Relaxed point defects in Cu7Ge (Fm-3m)

Each is one defect in a periodic cell, named by the atoms that it adds and removes. Nearby atoms may have rearranged, and its site needn't be the most stable one. Unless it was free, the lattice is the bulk crystal's, which may come from another functional.

One interstitial H atom (Cu56Ge8H), relaxed in r2SCAN with the lattice free:
65
Lattice="7.2536 0 -7.2536 -7.2536 -7.2536 0 0 7.2536 -7.2536" pbc="T T T"
Cu 1.838 1.797 -14.455
Cu -1.789 -0.018 -12.684
Cu 0.022 1.796 -12.683
Cu 1.839 3.613 -12.683
Cu 3.653 5.424 -12.684
Cu -1.789 -1.829 -10.873
Cu -3.597 -0.021 -10.876
Ge 0.023 -0.017 -10.871
Cu -1.788 1.796 -10.873
Cu 1.838 1.797 -10.871
Cu 0.024 3.611 -10.87
Ge 3.652 3.612 -10.871
Cu 1.839 5.424 -10.873
Cu -1.79 -3.64 -9.058
Cu 1.838 -3.6 -9.057
Cu -3.6 -1.83 -9.058
Cu 0.022 -1.829 -9.058
Cu -1.788 -0.018 -9.058
Cu 1.838 -0.017 -9.057
Cu -3.56 1.797 -9.057
Cu 0.023 1.797 -9.057
Cu 3.652 1.797 -9.057
Cu 7.236 1.797 -9.057
Cu -1.788 3.613 -9.056
Cu 1.838 3.612 -9.057
Cu 0.022 5.424 -9.056
Cu 1.838 7.195 -9.057
Cu -1.79 -5.457 -7.241
Cu -3.603 -3.643 -7.244
Ge 0.003 -3.621 -7.222
Cu -5.417 -1.83 -7.241
Cu -1.789 -1.829 -7.244
Cu 1.839 -1.829 -7.241
Cu -7.234 -0.021 -7.239
Ge -3.581 -0.037 -7.222
Cu 0.024 -0.016 -7.244
Ge 3.652 -0.017 -7.243
Cu -1.788 1.799 -7.241
Cu 1.838 1.797 -7.243
Cu -3.597 3.616 -7.239
Ge 0.023 3.612 -7.243
Cu -1.789 5.424 -7.241
Cu -3.6 -5.457 -5.431
Cu -5.417 -3.64 -5.431
Cu -1.789 -3.643 -5.43
Cu -7.231 -1.829 -5.43
Cu -3.603 -1.829 -5.43
Cu 0.025 -1.829 -5.43
Cu -5.417 -0.018 -5.43
Cu -1.789 -0.016 -5.43
Cu 1.839 -0.018 -5.431
Cu -3.6 1.799 -5.43
Cu 0.022 1.799 -5.431
Cu -1.789 3.613 -5.43
Cu 1.838 1.797 -3.659
Cu -7.234 -3.638 -3.622
Ge -3.581 -3.621 -3.638
Cu -5.417 -1.829 -3.619
Cu -1.789 -1.829 -3.617
Cu -3.603 -0.016 -3.617
Ge 0.003 -0.037 -3.638
Cu -1.79 1.799 -3.619
H -5.416 -5.456 -1.803
Cu -3.6 -1.829 -1.802
Cu -1.79 -0.018 -1.802

One interstitial C atom (CCu56Ge8), relaxed in r2SCAN with the lattice free:
65
Lattice="-7.3815 0 7.0632 0 7.3815 7.0632 0 7.3815 -7.0632" pbc="T T T"
Cu -0.007 5.539 -5.294
Cu -1.839 7.372 -5.294
Cu -0.007 9.204 -5.294
Cu -0.007 3.705 -3.519
Cu -1.837 5.542 -3.513
Cu -3.673 7.372 -3.519
Ge -0.007 7.372 -3.511
Cu -1.837 9.201 -3.513
Cu -0.007 11.038 -3.519
Cu -3.685 9.225 -1.764
Cu -1.86 11.05 -1.764
Cu -0.007 1.935 -1.722
Cu -0.007 5.542 -1.734
Cu -5.444 7.372 -1.722
Cu -1.837 7.372 -1.734
Cu -0.007 9.202 -1.734
Cu -0.007 12.809 -1.722
Cu -1.872 1.855 0.02
Ge -0.007 3.68 0.017
Cu -5.524 5.507 0.02
Cu -1.859 5.519 0.011
Ge -3.699 7.372 0.017
Cu -0.007 7.372 0.034
Cu -5.524 9.236 0.02
Cu -1.859 9.224 0.011
Cu -3.698 11.062 0.006
Ge -0.007 11.064 0.017
Cu -1.872 12.888 0.02
Cu -0.007 14.753 0.009
Cu -0.007 5.438 1.744
Cu -1.94 7.372 1.744
Cu -0.007 9.305 1.744
Cu -3.68 1.848 1.787
Cu -5.53 3.699 1.787
Cu -1.865 3.663 1.787
Cu -3.715 5.513 1.787
Cu -5.556 7.372 1.769
Cu -3.715 9.23 1.787
Cu -5.53 11.045 1.787
Cu -1.865 11.08 1.787
Cu -3.68 12.895 1.787
Ge -0.007 7.372 3.161
Cu -1.858 5.521 3.521
Cu -3.722 7.372 3.544
Cu -1.858 9.223 3.521
Cu -5.537 12.902 3.521
Ge -3.698 3.681 3.554
Cu -5.559 5.542 3.55
Cu -5.559 9.201 3.55
Ge -3.698 11.062 3.554
C -0.007 7.372 5.093
Cu -5.535 3.694 5.299
Cu -3.71 5.519 5.299
Cu -5.558 7.372 5.329
Cu -1.951 7.372 5.341
Cu -3.71 9.225 5.299
Cu -5.535 11.05 5.299
Cu -1.86 11.075 5.299
Cu -3.685 12.9 5.299
Cu -5.536 5.519 7.074
Ge -3.696 7.372 7.081
Cu -5.536 9.224 7.074
Cu -3.698 11.062 7.07
Cu -5.455 7.372 8.807
Cu -5.537 9.223 10.584

One interstitial O atom (Cu56Ge8O), relaxed in r2SCAN with the lattice free:
65
Lattice="7.2821 0 -7.2821 -7.2821 -7.2821 0 0 7.2821 -7.2821" pbc="T T T"
Cu 3.654 3.651 -14.553
Cu 5.461 5.458 -14.558
Cu 7.268 7.265 -14.553
Cu 1.82 1.817 -14.38
Cu 5.461 3.646 -12.746
Cu 3.649 5.458 -12.746
Cu 7.273 5.458 -12.746
Cu 5.461 7.27 -12.746
Ge 0.002 -0.001 -10.923
Cu 1.82 1.817 -10.921
Ge 3.638 3.635 -10.923
Cu 7.268 3.651 -10.939
Cu 5.461 5.458 -10.934
Cu 3.654 7.265 -10.939
Cu 1.82 -3.458 -9.105
Cu -0.019 -1.807 -9.106
Cu -1.804 -0.022 -9.106
Cu 1.82 0.001 -9.105
Cu -3.455 1.817 -9.105
Cu 0.004 1.817 -9.105
Cu 3.636 1.817 -9.105
Cu 7.095 1.817 -9.105
Cu 1.82 3.633 -9.105
Cu 5.444 3.656 -9.106
Cu 3.659 5.441 -9.106
Cu 1.82 7.092 -9.105
Cu -1.821 -1.824 -7.28
Cu 1.821 -1.807 -7.266
Cu -0.002 -0.005 -7.283
Ge 3.638 -0.001 -7.287
Cu -1.804 1.818 -7.266
Cu 1.82 1.817 -7.289
Cu 5.444 1.816 -7.266
Ge 0.002 3.635 -7.287
Cu 3.642 3.639 -7.283
Cu 1.819 5.441 -7.266
Ge -0.039 -3.606 -7.246
Ge -3.603 -0.042 -7.246
Cu -1.821 -3.64 -5.464
Cu -3.637 -1.824 -5.464
Cu -0.005 -1.824 -5.464
Cu -1.821 -0.008 -5.464
Cu 1.821 -0.022 -5.481
Cu -0.019 1.818 -5.481
Cu 3.659 1.816 -5.481
Cu 1.819 3.656 -5.481
Cu -0.019 -5.466 -5.447
Cu 1.821 -3.626 -5.447
Cu -5.463 -0.022 -5.447
Cu -3.623 1.818 -5.447
Cu 1.82 1.817 -3.83
Cu -1.804 -5.466 -3.662
Ge -3.603 -3.606 -3.682
Cu -5.463 -1.807 -3.662
Cu 1.821 -1.841 -3.662
Ge -0.039 -0.042 -3.682
Cu -1.838 1.818 -3.662
Cu -0.002 -3.643 -3.645
Cu -1.821 -1.824 -3.648
Cu -3.64 -0.005 -3.645
O -5.462 -5.465 -1.823
Cu -1.804 -3.626 -1.822
Cu -3.623 -1.807 -1.822
Cu -0.019 -1.841 -1.822
Cu -1.838 -0.022 -1.822

One interstitial B atom (BCu56Ge8), relaxed in r2SCAN with the lattice free:
65
Lattice="7.4759 0 -7.1818 -7.4759 -7.1818 0 -7.4759 0 -7.1818" pbc="T T T"
Cu -1.89 -3.557 -12.568
Cu -0.02 -1.79 -12.579
Cu -5.664 -7.17 -12.52
Ge -7.441 -7.17 -10.811
Cu -3.757 -7.17 -10.776
Cu -5.593 -5.357 -10.786
Cu -1.89 -5.357 -10.769
Ge -3.738 -3.579 -10.791
Cu -1.89 -1.801 -10.812
Cu -9.277 -7.17 -9.153
Cu -5.632 -7.17 -8.985
Cu -11.192 -5.4 -8.969
Cu -7.465 -5.354 -9.016
Cu -3.752 -5.389 -8.981
Cu -0.02 -5.368 -9.002
Cu -5.593 -3.583 -9.012
Cu -1.89 -3.601 -9.013
Cu -3.716 -1.758 -8.969
Cu 0.011 -1.804 -9.016
Cu 3.724 -1.769 -8.981
Ge -11.639 -7.17 -7.2
B -9.604 -7.17 -7.2
Cu -7.529 -7.17 -7.2
Ge -3.739 -7.17 -7.2
Cu -0.033 -7.17 -7.2
Cu -5.632 -5.385 -7.2
Cu -1.876 -5.372 -7.2
Cu 1.812 -5.309 -7.2
Cu -9.277 -5.216 -7.2
Ge -7.441 -3.558 -7.2
Cu -3.757 -3.593 -7.2
Ge 0.035 -3.6 -7.2
Cu 3.719 -3.565 -7.2
Cu -1.801 -1.942 -7.2
Cu -5.664 -1.849 -7.2
Cu 1.844 -1.773 -7.2
Cu -5.632 -7.17 -5.415
Cu -1.876 -7.17 -5.402
Cu -11.192 -5.4 -5.43
Cu -7.465 -5.354 -5.384
Cu -3.752 -5.389 -5.418
Cu -0.02 -5.368 -5.398
Cu -5.593 -3.583 -5.387
Cu -1.89 -3.601 -5.387
Cu 1.883 -3.575 -5.387
Cu -3.716 -1.758 -5.43
Cu 0.011 -1.804 -5.384
Cu 3.724 -1.769 -5.418
Cu -9.277 -7.17 -5.246
Ge -7.441 -7.17 -3.588
Cu -3.757 -7.17 -3.623
Cu -5.593 -5.357 -3.613
Cu -1.89 -5.357 -3.631
Cu -7.481 -3.579 -3.609
Ge -3.738 -3.579 -3.609
Cu -0.005 -3.579 -3.609
Cu -5.593 -1.801 -3.605
Cu -1.89 -1.801 -3.587
Cu 1.883 -1.801 -3.613
Cu -5.664 -7.17 -1.879
Cu -9.352 -7.17 -1.816
Cu -5.593 -3.575 -1.83
Cu -1.89 -3.557 -1.831
Cu -0.02 -1.79 -1.82
Cu -1.876 -1.786 -0.018

One interstitial N atom (Cu56Ge8N), relaxed in r2SCAN with the lattice free:
65
Lattice="-7.3581 0 7.1104 0 7.3581 7.1104 0 7.3581 -7.1104" pbc="T T T"
Cu -0.007 7.348 -7.078
Cu -0.007 9.181 -5.331
Cu -0.007 3.688 -3.542
Cu -1.832 5.523 -3.542
Cu -3.667 7.348 -3.542
Ge -0.007 7.348 -3.536
Cu -1.832 9.173 -3.542
Cu -0.007 11.009 -3.542
Cu -0.007 5.522 -1.752
Cu -1.833 7.348 -1.752
Cu -3.673 9.199 -1.776
Cu -0.007 9.175 -1.752
Cu -1.858 11.015 -1.776
Cu -0.007 1.948 -1.723
Cu -5.407 7.348 -1.723
Cu -0.007 12.749 -1.723
Cu -1.869 1.852 0.025
Ge -0.007 3.671 0.014
Cu -5.503 5.486 0.025
Cu -1.849 5.506 0.011
Ge -3.684 7.348 0.014
Cu -0.007 7.348 0.031
Cu -5.503 9.21 0.025
Cu -1.849 9.19 0.011
Cu -3.686 11.027 0.004
Ge -0.007 11.026 0.014
Cu -1.869 12.844 0.025
Cu -3.67 1.842 1.795
Cu -5.513 3.685 1.795
Cu -1.859 3.654 1.795
Cu -0.007 5.428 1.766
Cu -3.701 5.496 1.795
Cu -5.532 7.348 1.779
Cu -1.927 7.348 1.766
Cu -3.701 9.2 1.795
Cu -0.007 9.268 1.766
Cu -5.513 11.012 1.795
Cu -1.859 11.043 1.795
Cu -3.67 12.854 1.795
Cu -0.007 12.873 1.779
Cu -1.84 14.706 1.779
Ge -0.007 7.348 3.208
Cu -1.856 5.499 3.541
Cu -1.856 9.197 3.541
Cu -5.516 12.857 3.541
Ge -3.686 3.669 3.577
Cu -5.54 5.523 3.568
Cu -3.705 7.348 3.568
Cu -5.54 9.173 3.568
Ge -3.686 11.027 3.577
N -0.007 7.348 5.098
Cu -5.514 3.682 5.334
Cu -3.698 5.497 5.334
Cu -3.698 9.199 5.334
Cu -5.514 11.015 5.334
Cu -1.858 11.04 5.334
Cu -3.673 12.855 5.334
Cu -5.538 7.348 5.359
Cu -1.964 7.348 5.387
Cu -5.523 5.506 7.121
Ge -3.687 7.348 7.124
Cu -5.523 9.19 7.121
Cu -3.686 11.027 7.115
Cu -5.445 7.348 8.876
Cu -5.516 9.197 10.651

One interstitial F atom (Cu56FGe8), relaxed in r2SCAN with the lattice free:
65
Lattice="7.2853 -0.0194 -7.2853 -7.2853 -7.2853 -0.0195 -0.0195 7.2853 -7.2853" pbc="T T T"
Cu 1.802 1.849 -14.521
Cu 7.211 7.25 -14.519
Cu 1.802 3.558 -12.812
Cu 5.48 7.243 -12.788
Cu -0.029 1.783 -12.746
Ge 3.655 3.603 -10.963
Cu 1.81 -1.845 -10.936
Ge -0.019 -0.031 -10.933
Cu -1.805 1.844 -10.921
Cu 1.81 1.795 -10.938
Cu -0.074 3.575 -10.927
Cu 5.469 5.431 -10.935
F 2.696 6.345 -10.003
Cu 1.804 -3.677 -9.112
Cu -0.021 -1.852 -9.112
Cu 3.628 -1.845 -9.118
Cu -1.816 -0.008 -9.109
Cu 1.81 -0.027 -9.118
Cu -0.002 1.8 -9.108
Cu 3.63 1.795 -9.118
Cu 7.213 1.849 -9.11
Cu 1.821 3.612 -9.129
Cu 5.505 3.558 -9.11
Cu -3.406 -2.045 -8.918
Ge -0.03 -3.686 -7.277
Cu 1.804 -1.852 -7.287
Cu -5.464 -1.815 -7.29
Ge -3.63 0.019 -7.281
Cu -0.007 -0.004 -7.301
Ge 3.625 -0.031 -7.289
Cu -1.816 1.834 -7.307
Cu 1.8 1.8 -7.306
Cu 5.439 1.783 -7.279
Cu -3.653 3.643 -7.301
Ge 0.025 3.674 -7.332
Cu -1.781 -1.834 -7.236
Cu 3.62 3.575 -7.234
Cu -1.847 -3.665 -5.461
Cu -5.485 -3.638 -5.478
Cu 3.647 -1.854 -5.492
Cu -7.288 -1.835 -5.478
Cu -3.655 -1.826 -5.473
Cu -0.072 -1.834 -5.527
Cu -5.475 -0.006 -5.473
Cu -1.836 0.011 -5.471
Cu 1.801 -0.008 -5.492
Cu -3.638 1.813 -5.471
Cu -0.001 1.834 -5.492
Cu 3.613 1.844 -5.503
Cu -1.816 3.648 -5.492
Cu -3.456 -7.111 -3.852
Cu 1.61 -2.045 -3.902
Cu -1.835 -1.826 -3.652
Ge -0.027 0.019 -3.677
Cu -1.836 1.813 -3.669
Cu 1.801 1.833 -3.65
Cu -0.007 3.643 -3.655
Ge -3.66 -3.655 -3.647
Cu -3.659 -0.01 -3.648
Cu -3.638 -5.452 -1.823
Cu -1.83 -3.638 -1.823
Cu -0.018 -1.815 -1.844
Cu -1.835 -0.006 -1.833
Cu -5.675 -7.042 -1.632
Cu -1.83 -1.835 -0.02

One interstitial S atom (Cu56Ge8S), relaxed in r2SCAN with the lattice free:
65
Lattice="7.2947 0 -7.3788 -7.2947 -7.2947 0 -7.2947 7.2947 0" pbc="T T T"
Cu -1.837 -5.466 -7.32
Cu -5.463 -1.84 -7.32
Cu -5.463 1.829 -7.32
Cu -1.837 5.455 -7.32
Cu -7.297 -0.005 -6.066
Cu -0.002 -1.869 -5.606
Cu -1.866 -0.005 -5.606
Cu 1.862 -0.005 -5.606
Cu -0.002 1.859 -5.606
Cu -0.002 -5.108 -5.458
Cu -1.88 -3.607 -5.546
Cu 1.875 -3.607 -5.546
Cu -3.604 -1.882 -5.546
Cu 3.6 -1.882 -5.546
Cu -5.105 -0.005 -5.458
Cu 5.1 -0.005 -5.458
Cu -3.604 1.872 -5.546
Cu 3.6 1.872 -5.546
Cu -1.88 3.597 -5.546
Cu 1.875 3.597 -5.546
Cu -0.002 5.097 -5.458
Ge -0.002 -0.005 -3.932
Cu -1.834 -5.469 -3.713
Ge -3.65 -3.653 -3.68
Cu -5.466 -1.837 -3.713
Cu -1.806 -1.809 -3.724
Cu 1.801 -1.809 -3.724
Ge -7.297 -0.005 -3.703
Cu -5.466 1.826 -3.713
Cu -1.806 1.799 -3.724
Cu 1.801 1.799 -3.724
Ge -3.65 3.642 -3.68
Cu -1.834 5.458 -3.713
Cu -0.002 -3.592 -3.644
Cu -3.589 -0.005 -3.644
Cu 3.585 -0.005 -3.644
Cu -0.002 3.582 -3.644
Cu -3.655 -5.457 -1.857
Cu -7.297 -5.381 -1.921
Cu -5.454 -3.658 -1.857
Cu -1.846 -3.648 -1.857
Cu -7.297 -1.819 -1.897
Cu -3.645 -1.849 -1.857
Cu -12.673 -0.005 -1.921
Cu -9.111 -0.005 -1.897
Cu -5.483 -0.005 -1.897
Cu -1.921 -0.005 -1.921
Cu -7.297 1.808 -1.897
Cu -3.645 1.838 -1.857
Cu -5.454 3.647 -1.857
Cu -1.846 3.637 -1.857
Cu -7.297 5.37 -1.921
Cu -3.655 5.446 -1.857
S -0.002 -0.005 -0.762
Ge -7.297 -3.613 -0.071
Cu -9.111 -1.82 -0.057
Cu -5.483 -1.82 -0.057
Ge -10.905 -0.005 -0.071
Ge -3.689 -0.005 -0.071
Cu -9.111 1.809 -0.057
Cu -5.483 1.809 -0.057
Ge -7.297 3.602 -0.071
Cu -3.65 -3.653 -0.026
Cu -7.297 -0.005 -0.019
Cu -3.65 3.642 -0.026

One interstitial Zn atom (Cu56Ge8Zn), relaxed in r2SCAN with the lattice free:
65
Lattice="-7.5049 0 7.2317 0 7.2317 7.2317 0 7.2317 -7.2317" pbc="T T T"
Cu -1.801 7.231 -5.18
Ge -0.045 7.231 -3.63
Cu -0.043 5.393 -1.843
Cu -3.788 5.453 -1.783
Cu -1.894 7.231 -1.816
Cu -3.788 9.008 -1.783
Cu -0.043 9.068 -1.843
Cu -1.801 2.055 -0.005
Ge -0.045 3.605 -0.005
Cu -1.894 5.419 -0.005
Ge -3.802 7.231 -0.005
Cu -1.894 9.042 -0.005
Ge -0.045 10.856 -0.005
Cu -1.801 12.406 -0.005
Cu -0.019 1.832 1.828
Cu -1.953 3.638 1.845
Cu -0.043 5.393 1.833
Cu -3.788 5.453 1.773
Cu -5.69 7.231 1.804
Cu -1.894 7.231 1.807
Cu -3.788 9.008 1.773
Cu -0.043 9.068 1.833
Cu -1.953 10.823 1.845
Cu -0.019 12.629 1.828
Cu -5.624 3.639 1.85
Cu -5.624 10.822 1.85
Cu -1.953 1.849 3.634
Cu -5.624 1.854 3.635
Ge -3.787 3.615 3.611
Cu -0.038 3.615 3.611
Cu -5.624 5.375 3.587
Cu -1.953 5.381 3.588
Cu -3.79 7.231 3.582
Ge -0.045 7.231 3.621
Cu -5.624 9.086 3.587
Cu -1.953 9.08 3.588
Ge -3.787 10.846 3.611
Cu -0.038 10.846 3.611
Cu -5.624 12.607 3.635
Cu -1.953 12.612 3.634
Cu -5.779 7.231 5.136
Cu -1.801 7.231 5.171
Cu -5.624 3.59 5.372
Cu -1.953 3.592 5.377
Cu -0.019 5.397 5.394
Cu -0.019 9.064 5.394
Cu -5.624 10.871 5.372
Cu -1.953 10.869 5.377
Cu -3.817 5.539 5.535
Cu -3.817 8.922 5.535
Cu -5.69 1.808 7.227
Cu -3.79 3.585 7.227
Cu -5.779 5.139 7.227
Zn -7.475 7.231 7.227
Cu -4.935 7.231 7.227
Ge -2.752 7.231 7.227
Cu -0.08 7.231 7.227
Cu -5.779 9.322 7.227
Cu -3.79 10.876 7.227
Cu -5.69 12.653 7.227
Cu -3.817 5.539 8.919
Cu -3.817 8.922 8.919
Cu -5.779 7.231 9.318
Cu -3.79 7.231 10.872
Cu -5.69 7.231 12.649
